Relaxed structures: Lu2CH2

In Lu2CH2, every Lu atom was replaced by Al, Sc, La or Er. Each began in the structure of Lu2CH2, and the atoms and the lattice relaxed within its symmetry.

Lu2CH2 (I-4m2), unstable to distortion according to a learned potential, relaxed in PBEsol (VASP):
{"group": "I-4m2", "cell": {"a": 4.014, "c": 11.97}, "sites": [["C", "2b", 0, 0, 0.5], ["H", "2a", 0, 0, 0], ["H", "2c", 0, 0.5, 0.25], ["Lu", "4f", 0, 0.5, 0.0791]]}

Al2CH2 (I-4m2), unstable to distortion according to a learned potential, relaxed in PBEsol (VASP):
{"group": "I-4m2", "cell": {"a": 3.702, "c": 9.247}, "sites": [["Al", "4f", 0, 0.5, 0.0642], ["C", "2b", 0, 0, 0.5], ["H", "2a", 0, 0, 0], ["H", "2c", 0, 0.5, 0.25]]}

Sc2CH2 (I-4m2), unstable to distortion according to a learned potential, relaxed in PBEsol (VASP):
{"group": "I-4m2", "cell": {"a": 3.834, "c": 11.385}, "sites": [["C", "2b", 0, 0, 0.5], ["H", "2a", 0, 0, 0], ["H", "2c", 0, 0.5, 0.25], ["Sc", "4f", 0, 0.5, 0.0782]]}

La2CH2 (I-4m2), unstable to distortion according to a learned potential, relaxed in PBEsol (VASP):
{"group": "I-4m2", "cell": {"a": 4.191, "c": 14.311}, "sites": [["C", "2b", 0, 0, 0.5], ["H", "2a", 0, 0, 0], ["H", "2c", 0, 0.5, 0.25], ["La", "4f", 0, 0.5, 0.0845]]}
